Relaxed structures from a DFT study of Cl on O's site in amorphous In-Ga-Zn oxide (In:Ga:Zn = 2:1:1)

They can include metastable forms and reference structures, such as a clean host or a free molecule. Learned potentials proposed many of the starting structures, and made any amorphous part.

A periodic cell (ClGa18In36O98Zn18, charge +1), relaxed in r2SCAN:
171
Lattice="13.0108 0 0 0 13.0108 0 0 0 13.0108" pbc="T T T"
In 12.326 0.589 0.085
O 7.534 3.389 0.149
O 5.909 10.37 0.213
Zn 5.212 6.318 0.312
Zn 8.046 5.205 0.399
O 8.897 6.943 0.377
O 11.647 6.878 0.486
Zn 10.499 11.084 0.625
O 12.784 4.074 0.696
In 1.378 10.677 0.727
Ga 7.422 1.717 0.848
Zn 4.395 3.201 0.825
Ga 0.165 5.837 1.081
O 6.368 7.667 1.133
O 5.594 1.442 1.3
Zn 10.989 3.402 1.336
O 3.277 9.754 1.267
Zn 2.413 7.831 1.438
Zn 1.041 2.732 1.48
O 4.662 4.943 1.478
O 0.6 8.786 1.503
O 9.626 4.751 1.587
O 12.345 11.153 1.673
O 2.95 2.411 1.93
O 12.993 1.042 1.953
In 3.386 0.356 2.058
In 10.228 6.84 2.146
Zn 5.997 10.708 2.116
O 1.61 6.209 2.193
O 9.851 11.969 2.406
O 8.239 1.749 2.491
O 10.373 8.969 2.564
O 1.875 11.819 2.558
Zn 12.255 9.419 2.733
Ga 0.056 12.437 2.758
O 11.996 5.874 2.95
O 4.701 11.983 2.961
Zn 9.807 0.75 3.127
In 7.003 7.843 3.081
O 7.613 10.071 3.135
O 10.675 2.661 3.182
In 8.711 3.805 3.18
Ga 5.132 4.898 3.244
Zn 6.354 1.924 3.288
O 0.898 3.421 3.342
O 6.63 3.825 3.273
Ga 9.432 10.405 3.314
O 5.258 9.322 3.425
In 3.302 10.263 3.372
O 8.56 6.478 3.492
O 2.663 8.204 3.821
O 5.453 6.602 3.876
In 0.717 6.919 3.897
Ga 2.505 2.849 3.984
In 12.108 4.023 4.096
O 2.932 0.967 4.245
O 3.83 4.137 4.295
O 12.923 8.742 4.51
O 12.836 12.296 4.525
Ga 4.151 7.629 4.699
O 6.427 0.813 4.753
Ga 6.353 9.848 4.893
O 9.45 4.309 5.09
O 9.932 10.59 5.124
Zn 1.688 12.568 5.107
In 4.659 12.813 5.089
O 9.597 0.613 5.21
Ga 8.793 6.096 5.309
O 7.594 8.548 5.34
O 3.182 11.219 5.33
O 12.92 5.675 5.54
O 6.214 11.392 5.815
In 11.294 12.054 5.843
O 12.004 3.006 5.95
O 2.049 3.179 5.913
O 4.98 8.88 5.879
O 10.102 7.154 6.044
In 7.76 12.814 5.998
In 10.062 2.484 6.083
Ga 0.396 9.129 6.219
Cl 5.914 3.213 6.284
O 3.938 6.532 6.259
O 7.355 5.937 6.392
In 3.674 4.468 6.457
In 9.079 9.264 6.624
Ga 11.65 6.497 6.72
O 1.075 0.051 6.857
O 2.105 9 6.894
O 4.037 0.453 7.048
O 12.489 10.57 6.999
In 0.391 4.137 7.073
In 5.937 7.34 7.097
In 3.901 10.193 7.186
In 2.288 1.619 7.313
O 12.736 7.814 7.405
O 8.765 11.479 7.439
O 11.168 0.29 7.579
O 8.968 2.92 7.811
O 6.995 0.598 7.935
O 2.086 5.339 7.865
In 7.207 4.572 7.975
In 2.756 7.327 8.008
O 11.747 5.204 8.122
O 7.303 8.514 8.215
O 3.658 3.071 8.294
In 0.859 11.643 8.295
O 9.965 8.713 8.399
In 5.085 1.517 8.454
O 0.88 2.647 8.495
O 4.539 8.451 8.482
O 5.643 5.802 8.597
Ga 10.032 12.274 8.595
O 5.451 10.931 8.686
Zn 12.425 1.377 8.82
Zn 7.235 11.824 8.813
In 11.915 9.05 8.9
O 2.794 10.971 8.903
Ga 8.06 1.786 9.033
Zn 8.677 7.366 9.046
O 8.686 5.473 9.142
O 6.446 2.861 9.303
In 10.144 4.02 9.397
Ga 6.115 9.269 9.461
In 2.542 4.187 9.634
O 10.886 11.021 9.605
O 8.968 0.269 9.718
O 0.421 10.166 9.741
O 0.36 12.988 9.828
Zn 12.576 5.928 9.862
O 2.149 7.822 9.971
Ga 4.298 11.713 9.975
O 3.616 0.507 10.066
O 11.303 2.354 10.056
O 7.647 10.536 10.231
Ga 2.163 9.661 10.344
Zn 5.427 6.464 10.395
O 11.917 7.61 10.525
O 8.617 2.828 10.576
O 0.797 4.655 10.553
O 3.65 5.561 10.774
O 8.914 7.953 10.928
In 9.625 9.915 10.857
O 5.837 12.552 10.883
O 11.05 4.96 11.055
O 5.922 8.332 11.058
Zn 12.301 11.409 11.058
O 3.793 10.351 11.168
In 1.852 0.43 11.294
In 6.66 3.656 11.278
In 9.713 1.248 11.496
Ga 2.55 6.82 11.527
In 12.482 3.423 11.611
In 10.328 6.705 11.825
O 4.787 2.878 11.918
O 6.526 5.646 11.903
In 4.873 0.863 12.115
O 1.546 9.417 12.069
In 7.25 11.586 12.088
O 11.366 9.878 12.154
O 10.801 12.538 12.161
O 0.83 1.946 12.274
In 12.818 8.366 12.438
O 0.645 12.088 12.371
O 7.937 0.51 12.594
O 1.077 6.61 12.562
In 7.497 8.376 12.565
Ga 4.343 9.448 12.712
O 10.98 2.24 12.838
O 3.762 7.614 12.791
O 8.699 10.243 12.796
O 3.225 0.024 12.973

A periodic cell (ClGa18In36O98Zn18, charge +1), relaxed in HSE06:
171
Lattice="13.0108 0 0 0 13.0108 0 0 0 13.0108" pbc="T T T"
In 12.256 0.594 0.124
O 7.537 3.346 0.148
O 5.828 10.398 0.21
Zn 5.2 6.315 0.314
O 8.902 6.926 0.335
Zn 8.032 5.186 0.382
O 11.64 6.872 0.48
O 12.776 4.071 0.699
Zn 10.486 11.083 0.67
In 1.333 10.661 0.773
Ga 7.332 1.695 0.879
Zn 4.426 3.154 0.873
Ga 0.148 5.833 1.091
O 6.382 7.656 1.114
Zn 10.966 3.421 1.321
O 3.235 9.731 1.275
Zn 2.37 7.815 1.394
O 5.56 1.494 1.484
Zn 1.02 2.702 1.493
O 4.665 4.928 1.476
O 0.563 8.777 1.506
O 9.597 4.762 1.586
O 12.343 11.15 1.764
O 2.924 2.389 1.944
In 3.461 0.358 2.041
O 12.931 1.036 1.976
In 10.217 6.838 2.127
Zn 5.999 10.678 2.111
O 1.587 6.213 2.208
O 9.815 11.958 2.412
O 8.226 1.744 2.494
O 10.362 8.958 2.568
O 1.901 11.828 2.552
Zn 12.241 9.41 2.773
Ga 0.098 12.45 2.79
O 11.985 5.871 2.947
O 4.716 11.958 2.971
Zn 9.79 0.752 3.125
In 6.988 7.83 3.061
O 7.609 10.035 3.119
O 10.669 2.692 3.179
In 8.699 3.792 3.157
Ga 5.129 4.898 3.239
Zn 6.346 1.936 3.344
O 6.637 3.851 3.294
Ga 9.419 10.389 3.314
O 0.904 3.396 3.359
O 5.257 9.3 3.437
In 3.305 10.254 3.372
O 8.559 6.513 3.476
O 5.446 6.6 3.871
In 0.715 6.919 3.904
O 2.668 8.213 3.851
Ga 2.516 2.811 3.971
In 12.127 4.024 4.074
O 2.977 0.947 4.242
O 3.831 4.116 4.291
O 12.93 8.723 4.529
O 12.88 12.347 4.561
Ga 4.163 7.638 4.707
O 6.423 0.883 4.864
Ga 6.374 9.827 4.887
O 9.378 4.304 5.069
O 9.94 10.625 5.116
Zn 1.735 12.589 5.146
In 4.697 12.779 5.064
O 9.623 0.641 5.216
Ga 8.81 6.119 5.285
O 7.636 8.565 5.335
O 3.22 11.206 5.339
O 12.96 5.668 5.535
O 6.282 11.402 5.744
In 11.333 12.048 5.846
O 11.976 3.045 5.935
O 2.058 3.135 5.926
O 5.014 8.869 5.893
In 10.037 2.535 6.037
O 10.166 7.121 5.981
In 7.82 12.797 5.964
Cl 6.002 3.404 6.205
Ga 0.4 9.109 6.237
O 3.956 6.529 6.266
In 3.618 4.492 6.412
O 7.422 6.002 6.437
In 9.098 9.285 6.598
Ga 11.685 6.487 6.716
O 1.164 0.042 6.919
O 2.119 8.942 6.864
O 4.107 0.498 7.021
O 12.519 10.569 6.989
In 0.396 4.102 7.057
In 5.944 7.341 7.124
In 3.877 10.143 7.177
In 2.349 1.611 7.381
O 12.739 7.813 7.428
O 8.761 11.47 7.446
O 11.208 0.21 7.601
O 9.038 2.961 7.817
O 2.079 5.337 7.847
O 7.118 0.638 7.876
In 5.327 1.762 8.005
In 7.308 4.653 8.02
In 2.755 7.314 8.016
O 11.798 5.198 8.121
O 3.712 3.111 8.245
O 7.296 8.531 8.223
O 9.999 8.673 8.305
In 0.822 11.64 8.323
O 0.918 2.644 8.505
O 4.526 8.429 8.484
O 5.714 5.82 8.619
O 5.42 10.916 8.647
Ga 10.028 12.243 8.605
Zn 12.434 1.37 8.844
Zn 7.189 11.845 8.789
In 11.892 9.027 8.924
O 2.755 10.921 8.863
Ga 8.149 1.811 9.027
Zn 8.693 7.416 9.047
O 6.533 2.91 9.246
O 8.775 5.511 9.185
In 10.203 4.036 9.406
Ga 6.111 9.28 9.457
In 2.545 4.187 9.597
O 10.842 10.971 9.629
O 9.012 0.289 9.725
O 0.392 10.148 9.749
Zn 12.608 5.92 9.874
Ga 4.23 11.698 9.912
O 0.271 12.936 9.869
O 11.339 2.392 10.049
O 2.126 7.803 9.971
O 3.416 0.409 10.129
O 7.621 10.576 10.229
Ga 2.131 9.637 10.347
Zn 5.438 6.459 10.408
O 11.932 7.608 10.542
O 8.641 2.827 10.589
O 0.833 4.642 10.577
O 3.643 5.554 10.739
O 5.777 12.543 10.8
O 8.957 8 10.923
In 9.584 9.975 10.935
O 5.958 8.324 11.041
O 11.084 4.973 11.067
O 3.77 10.321 11.13
Zn 12.262 11.391 11.081
In 6.689 3.622 11.277
In 1.744 0.364 11.357
Ga 2.542 6.793 11.515
In 9.639 1.23 11.56
In 12.487 3.418 11.617
In 10.337 6.713 11.807
In 4.702 0.881 11.862
O 4.84 2.865 11.945
O 6.523 5.604 11.904
O 1.512 9.446 12.08
In 7.142 11.587 12.073
O 11.334 9.878 12.207
O 10.742 12.537 12.206
O 0.768 1.912 12.303
O 0.562 12.07 12.449
In 7.5 8.355 12.546
In 12.804 8.37 12.454
O 7.843 0.494 12.608
O 1.094 6.633 12.594
Ga 4.283 9.464 12.709
O 10.941 2.242 12.831
O 3.757 7.614 12.761
O 8.604 10.25 12.805
O 3.23 0.051 12.987

A periodic cell (Ga18In36O99Zn18), relaxed in r2SCAN:
171
Lattice="13.0108 0 0 0 13.0108 0 0 0 13.0108" pbc="T T T"
In 12.282 0.591 0.165
O 7.346 3.362 0.247
Zn 5.213 6.319 0.226
O 5.896 10.384 0.189
Zn 8.038 5.155 0.391
O 8.909 6.91 0.354
O 11.679 6.89 0.503
Zn 10.48 11.066 0.641
Zn 4.373 3.184 0.73
O 12.829 4.081 0.715
In 1.411 10.735 0.732
O 5.397 1.333 0.975
Ga 7.224 1.667 0.999
Ga 0.21 5.853 1.046
O 6.379 7.635 1.096
Zn 11.031 3.438 1.347
O 3.298 9.814 1.264
O 4.661 4.931 1.402
Zn 1.072 2.745 1.541
Zn 2.45 7.897 1.509
O 0.629 8.829 1.483
O 9.608 4.728 1.589
O 12.382 11.198 1.739
O 2.969 2.439 1.917
In 3.515 0.403 1.971
O 0 1.075 2.004
In 10.239 6.82 2.139
Zn 6.041 10.714 2.083
O 1.621 6.244 2.194
O 9.839 11.92 2.395
O 8.227 1.697 2.509
O 10.421 8.96 2.533
O 1.945 11.866 2.555
Zn 12.291 9.447 2.731
Ga 0.143 12.47 2.807
O 4.794 12.03 2.948
O 11.999 5.849 2.976
In 7.001 7.829 3.043
Zn 9.782 0.711 3.077
In 8.733 3.654 3.138
Ga 5.141 4.957 3.142
O 7.65 10.006 3.095
O 10.742 2.641 3.17
Ga 9.461 10.356 3.314
O 1.012 3.471 3.42
O 6.727 4.053 3.421
O 5.277 9.355 3.38
In 3.344 10.337 3.364
O 8.604 6.564 3.493
O 5.379 6.656 3.792
O 2.663 8.266 3.766
In 0.696 6.908 3.903
Ga 2.599 2.826 4.058
In 12.163 4.002 4.103
O 2.998 0.963 4.219
O 4.146 3.901 4.334
O 12.917 8.736 4.509
O 12.915 12.331 4.577
Ga 4.121 7.674 4.682
Zn 6.084 2.936 4.799
Ga 6.385 9.865 4.836
In 4.752 12.874 5.01
O 6.423 1.123 5.104
O 9.419 4.234 5.069
O 9.948 10.578 5.122
O 9.676 0.605 5.175
Zn 1.772 12.643 5.161
Ga 8.823 6.042 5.271
O 3.256 11.267 5.324
O 7.583 8.572 5.381
O 12.991 5.668 5.568
O 6.337 11.485 5.615
O 4.986 8.927 5.833
In 11.318 12.048 5.826
O 12.07 3.025 5.968
O 2.221 3.169 5.996
In 7.851 12.862 5.985
In 10.135 2.468 6.098
O 10.126 7.066 6.058
O 3.929 6.541 6.204
Ga 0.396 9.119 6.219
O 7.331 5.93 6.296
O 5.766 3.524 6.63
In 3.837 4.472 6.597
Ga 11.685 6.459 6.744
In 9.057 9.305 6.655
O 2.124 8.958 6.833
O 1.169 0.072 6.92
O 4.132 0.493 7.003
In 5.976 7.388 7.033
O 12.497 10.571 6.989
In 0.51 4.125 7.094
In 3.875 10.201 7.151
O 12.742 7.814 7.41
In 2.392 1.591 7.515
O 8.772 11.483 7.452
O 11.161 0.29 7.569
O 9.044 2.92 7.819
O 7.164 0.65 7.908
In 5.405 1.831 7.862
In 7.179 4.588 7.894
O 2.194 5.311 7.952
In 2.796 7.318 7.999
O 11.835 5.192 8.153
O 7.319 8.532 8.208
In 0.812 11.652 8.313
O 3.725 3.028 8.424
O 4.555 8.477 8.432
O 9.982 8.694 8.381
O 0.886 2.627 8.527
O 5.615 5.848 8.528
O 5.44 10.96 8.611
Ga 10.023 12.292 8.611
Zn 12.399 1.402 8.821
Zn 7.186 11.91 8.84
In 11.916 9.026 8.919
O 2.761 10.948 8.852
Zn 8.685 7.364 9.035
Ga 8.152 1.833 9.091
O 8.691 5.475 9.058
O 6.553 2.915 9.259
In 10.17 4.061 9.398
Ga 6.108 9.306 9.432
O 10.858 11.009 9.606
O 9.004 0.288 9.78
In 2.675 4.174 9.772
O 0.406 10.16 9.753
O 0.222 12.955 9.842
Zn 12.659 5.911 9.907
Ga 4.263 11.753 9.894
O 2.163 7.837 9.955
O 3.406 0.417 10.095
O 11.301 2.395 10.052
O 7.611 10.574 10.211
Zn 5.488 6.477 10.344
Ga 2.171 9.675 10.318
O 11.963 7.604 10.541
O 0.868 4.617 10.598
O 8.633 2.859 10.664
O 3.716 5.638 10.833
O 5.807 12.595 10.79
O 8.942 7.958 10.912
In 9.582 9.942 10.861
O 5.964 8.322 11.008
O 11.089 4.98 11.064
O 3.839 10.332 11.089
Zn 12.228 11.43 11.062
In 1.734 0.371 11.314
In 6.618 3.611 11.293
Ga 2.58 6.889 11.538
In 9.63 1.25 11.629
In 12.49 3.399 11.607
O 4.637 2.953 11.759
In 10.364 6.728 11.831
In 4.701 0.899 11.931
O 6.56 5.629 11.86
O 1.588 9.457 12.062
In 7.188 11.64 12.071
O 11.334 9.87 12.175
O 10.753 12.545 12.227
O 0.784 1.913 12.304
In 12.845 8.411 12.448
O 0.535 12.064 12.4
O 1.084 6.636 12.531
In 7.505 8.365 12.54
O 7.886 0.515 12.689
Ga 4.316 9.503 12.694
O 3.772 7.664 12.814
O 8.647 10.256 12.771
O 10.98 2.26 12.86
O 3.147 12.957 12.944

A periodic cell (ClGa18In36O98Zn18, charge -1), relaxed in r2SCAN:
171
Lattice="13.0108 0 0 0 13.0108 0 0 0 13.0108" pbc="T T T"
In 12.275 0.542 0.154
O 5.927 10.334 0.175
O 7.41 3.329 0.252
Zn 5.193 6.299 0.3
Zn 7.993 5.155 0.437
O 8.87 6.898 0.362
O 11.632 6.871 0.479
Zn 10.486 11.034 0.648
O 12.733 4.077 0.693
In 1.414 10.686 0.7
Zn 4.34 3.206 0.762
O 5.386 1.356 1.025
Ga 7.224 1.647 0.992
Ga 0.155 5.834 1.052
O 6.338 7.657 1.107
O 3.31 9.753 1.235
Zn 10.929 3.414 1.335
Zn 0.96 2.721 1.511
O 4.728 4.905 1.479
Zn 2.448 7.88 1.546
O 0.621 8.79 1.478
O 9.534 4.717 1.648
O 12.386 11.163 1.694
O 2.879 2.462 1.884
In 3.468 0.424 1.976
O 12.951 1.021 2.015
In 10.205 6.824 2.133
Zn 6.065 10.714 2.073
O 1.596 6.217 2.172
O 9.823 11.892 2.361
O 10.43 8.951 2.51
O 1.96 11.843 2.465
O 8.054 1.583 2.616
Zn 12.302 9.427 2.74
O 4.763 11.99 2.829
Ga 0.162 12.413 2.788
O 11.965 5.859 2.937
Zn 9.77 0.662 3.134
O 10.593 2.586 3.134
In 6.963 7.853 3.055
O 7.662 10.012 3.1
In 8.646 3.65 3.215
Ga 5.119 4.859 3.268
Ga 9.482 10.345 3.324
In 3.383 10.354 3.33
O 0.788 3.46 3.366
O 6.587 3.759 3.423
O 5.306 9.34 3.417
O 8.56 6.603 3.485
O 2.706 8.269 3.746
O 5.434 6.598 3.865
In 0.672 6.835 3.892
Ga 2.419 2.865 3.957
Zn 6.481 1.898 4.083
In 11.95 4.016 4.126
O 2.819 0.999 4.156
O 3.705 4.212 4.259
O 12.935 8.671 4.506
O 0.025 12.019 4.529
Ga 4.179 7.714 4.67
In 4.811 0.084 4.929
O 9.641 4.437 4.944
Ga 6.428 9.94 4.862
O 10.008 0.35 5.121
O 10.039 10.467 5.113
Zn 1.818 12.569 5.123
Ga 8.852 6.127 5.259
O 3.389 11.334 5.28
O 7.973 1.887 5.406
O 7.575 8.588 5.406
O 6.465 11.636 5.508
O 12.893 5.645 5.554
In 11.434 11.994 5.824
O 1.995 3.171 5.917
O 5.026 8.982 5.86
In 9.898 2.452 5.973
O 11.874 2.982 5.978
O 10.137 7.188 6.049
In 8.021 12.909 6.013
O 3.944 6.609 6.231
Ga 0.413 9.103 6.201
Cl 5.751 3.36 6.338
In 3.558 4.542 6.414
O 7.435 5.938 6.381
In 9.137 9.256 6.615
Ga 11.662 6.498 6.747
O 1.116 0.023 6.846
O 2.137 9.019 6.83
O 4.072 0.514 6.992
In 5.994 7.387 7.039
O 12.508 10.513 7.027
In 0.321 4.079 7.066
In 3.889 10.261 7.136
In 2.294 1.618 7.334
O 12.78 7.799 7.417
O 8.804 11.485 7.46
O 11.278 0.176 7.647
O 9.006 2.977 7.879
O 2.079 5.36 7.856
O 7.008 0.613 7.981
In 7.249 4.604 7.995
In 2.782 7.357 7.989
O 11.755 5.216 8.151
O 7.31 8.533 8.235
O 3.616 3.059 8.334
In 0.82 11.664 8.308
In 5.103 1.553 8.426
O 4.543 8.489 8.444
O 9.982 8.699 8.409
O 0.833 2.617 8.476
O 5.696 5.874 8.571
O 5.447 10.954 8.627
Ga 10.061 12.264 8.629
Zn 12.375 1.378 8.824
Zn 7.236 11.845 8.8
In 11.93 9.032 8.909
O 2.776 10.977 8.876
Ga 8.073 1.811 9.049
Zn 8.668 7.382 9.053
O 8.704 5.499 9.199
O 6.455 2.908 9.293
In 10.153 4.02 9.413
Ga 6.085 9.279 9.441
O 10.882 10.985 9.639
O 9.001 0.288 9.738
In 2.562 4.206 9.653
O 0.416 10.173 9.752
O 0.329 12.991 9.843
Zn 12.597 5.912 9.904
O 2.143 7.837 9.945
Ga 4.287 11.726 9.931
O 3.561 0.497 10.025
O 11.286 2.353 10.088
O 7.624 10.556 10.224
Ga 2.166 9.673 10.322
Zn 5.451 6.462 10.383
O 11.919 7.601 10.532
O 8.583 2.818 10.644
O 0.792 4.595 10.551
O 3.648 5.617 10.751
O 5.818 12.571 10.834
O 8.904 7.961 10.937
In 9.598 9.92 10.872
O 5.909 8.334 11.045
O 11.056 4.953 11.077
O 3.813 10.339 11.125
Zn 12.265 11.399 11.077
In 1.793 0.422 11.298
In 6.629 3.612 11.323
Ga 2.542 6.861 11.527
In 9.635 1.229 11.583
In 12.457 3.383 11.624
O 4.668 2.942 11.804
In 10.31 6.698 11.819
O 6.518 5.62 11.904
In 4.781 0.898 12.001
O 1.564 9.402 12.05
In 7.219 11.613 12.078
O 11.346 9.854 12.18
O 10.756 12.516 12.19
O 0.77 1.909 12.323
In 12.82 8.369 12.45
O 0.588 12.066 12.372
O 1.038 6.58 12.505
In 7.482 8.376 12.562
O 7.883 0.503 12.686
Ga 4.352 9.43 12.68
O 3.753 7.602 12.795
O 8.666 10.237 12.784
O 10.949 2.212 12.873
O 3.159 13.008 12.899

A periodic cell (ClGa18In36O98Zn18, charge -1), relaxed in HSE06:
171
Lattice="13.0108 0 0 0 13.0108 0 0 0 13.0108" pbc="T T T"
In 12.253 0.558 0.16
O 7.399 3.3 0.241
O 5.899 10.337 0.188
Zn 5.19 6.309 0.306
O 8.908 6.898 0.317
Zn 7.977 5.16 0.388
O 11.661 6.872 0.488
O 12.743 4.079 0.677
In 1.403 10.702 0.722
Zn 10.5 11.05 0.671
Zn 4.34 3.196 0.762
O 5.362 1.342 0.996
Ga 7.194 1.626 0.978
Ga 0.19 5.835 0.966
O 6.399 7.619 1.098
O 3.289 9.783 1.247
Zn 10.91 3.444 1.295
Zn 0.949 2.716 1.532
O 4.707 4.906 1.474
O 0.615 8.813 1.454
O 9.489 4.716 1.615
Zn 2.425 7.922 1.647
O 12.384 11.162 1.748
O 2.87 2.459 1.892
In 3.461 0.424 1.988
O 12.936 1.017 2.01
In 10.183 6.812 2.113
Zn 6.076 10.716 2.083
O 1.513 6.246 2.196
O 9.812 11.883 2.372
O 10.437 8.926 2.523
O 1.956 11.843 2.49
O 8.027 1.582 2.606
Zn 12.308 9.411 2.746
O 4.759 11.993 2.828
Ga 0.17 12.426 2.805
O 11.847 5.794 2.997
Zn 9.741 0.657 3.141
O 10.568 2.587 3.087
In 6.953 7.853 3.052
O 7.676 9.994 3.1
In 8.617 3.643 3.164
Ga 5.102 4.862 3.259
Ga 9.487 10.327 3.316
In 3.404 10.376 3.344
O 0.776 3.453 3.392
O 6.57 3.763 3.413
O 5.331 9.35 3.424
O 8.548 6.613 3.473
O 2.756 8.325 3.721
O 5.419 6.603 3.846
In 0.519 6.744 3.896
Ga 2.413 2.853 3.965
Zn 6.471 1.897 4.081
In 11.914 3.948 4.115
O 2.812 1 4.152
O 3.69 4.212 4.257
O 12.964 8.631 4.503
O 0.025 12.096 4.554
Ga 4.185 7.725 4.672
In 4.818 0.084 4.919
O 9.562 4.391 4.914
Ga 6.445 9.939 4.867
O 10.002 0.352 5.133
O 10.061 10.463 5.102
Ga 8.851 6.106 5.232
Zn 1.833 12.585 5.152
O 3.413 11.343 5.3
O 7.94 1.853 5.438
O 7.591 8.597 5.411
O 6.491 11.637 5.49
O 12.885 5.606 5.584
In 11.434 11.99 5.82
O 2 3.158 5.941
O 5.044 8.979 5.863
In 9.842 2.468 5.969
O 11.817 2.985 5.977
O 10.166 7.141 5.992
In 8.041 12.883 6.013
O 3.955 6.613 6.226
Ga 0.426 9.076 6.202
Cl 5.768 3.469 6.31
In 3.52 4.567 6.389
O 7.462 5.967 6.398
In 9.183 9.218 6.562
Ga 11.663 6.483 6.766
O 2.154 8.987 6.812
O 1.185 0.017 6.897
O 4.101 0.56 6.993
In 6.01 7.401 7.049
O 12.539 10.505 7
In 0.302 4.038 7.06
In 3.888 10.241 7.138
In 2.32 1.622 7.392
O 12.777 7.792 7.419
O 8.802 11.482 7.46
O 11.305 0.108 7.654
O 9.031 3.006 7.889
O 2.101 5.369 7.862
O 7.061 0.635 7.99
In 7.3 4.659 8.022
In 2.802 7.358 7.987
In 5.237 1.713 8.197
O 11.777 5.205 8.162
O 7.311 8.547 8.244
O 3.631 3.071 8.35
O 10.028 8.64 8.314
In 0.804 11.653 8.316
O 4.55 8.49 8.435
O 0.817 2.599 8.46
O 5.736 5.899 8.577
O 5.435 10.958 8.636
Ga 10.061 12.233 8.63
Zn 12.367 1.353 8.833
Zn 7.221 11.848 8.791
In 11.924 9.018 8.913
O 2.763 10.952 8.861
Ga 8.125 1.827 9.056
Zn 8.682 7.423 9.064
O 8.754 5.527 9.215
O 6.51 2.964 9.26
In 10.178 4.039 9.425
Ga 6.085 9.288 9.44
O 10.854 10.937 9.641
O 9.052 0.306 9.733
In 2.601 4.244 9.658
O 0.407 10.154 9.742
Zn 12.631 5.902 9.914
O 2.169 7.842 9.941
Ga 4.261 11.738 9.927
O 0.272 12.943 9.866
O 3.445 0.434 10.105
O 11.298 2.383 10.069
O 7.629 10.593 10.238
Ga 2.166 9.674 10.311
Zn 5.485 6.463 10.39
O 0.824 4.568 10.549
O 11.951 7.603 10.539
O 8.584 2.803 10.661
O 3.67 5.637 10.763
O 8.962 8.002 10.933
In 9.588 9.97 10.939
O 5.773 12.579 10.856
O 5.97 8.32 11.025
O 11.083 4.966 11.086
O 3.824 10.319 11.107
Zn 12.256 11.395 11.073
In 1.739 0.38 11.327
In 6.618 3.576 11.325
Ga 2.581 6.898 11.53
In 9.608 1.212 11.607
In 12.467 3.37 11.602
O 4.667 2.928 11.793
In 10.352 6.722 11.807
O 6.523 5.58 11.908
In 4.69 0.89 11.98
O 1.563 9.441 12.044
In 7.165 11.609 12.079
O 11.343 9.856 12.207
O 10.744 12.518 12.207
O 0.739 1.89 12.314
In 12.838 8.392 12.449
O 0.542 12.059 12.413
O 1.061 6.599 12.472
In 7.502 8.369 12.55
O 7.883 0.467 12.703
Ga 4.31 9.47 12.702
O 10.939 2.216 12.85
O 3.771 7.632 12.803
O 8.623 10.241 12.802
O 3.114 13.003 12.946
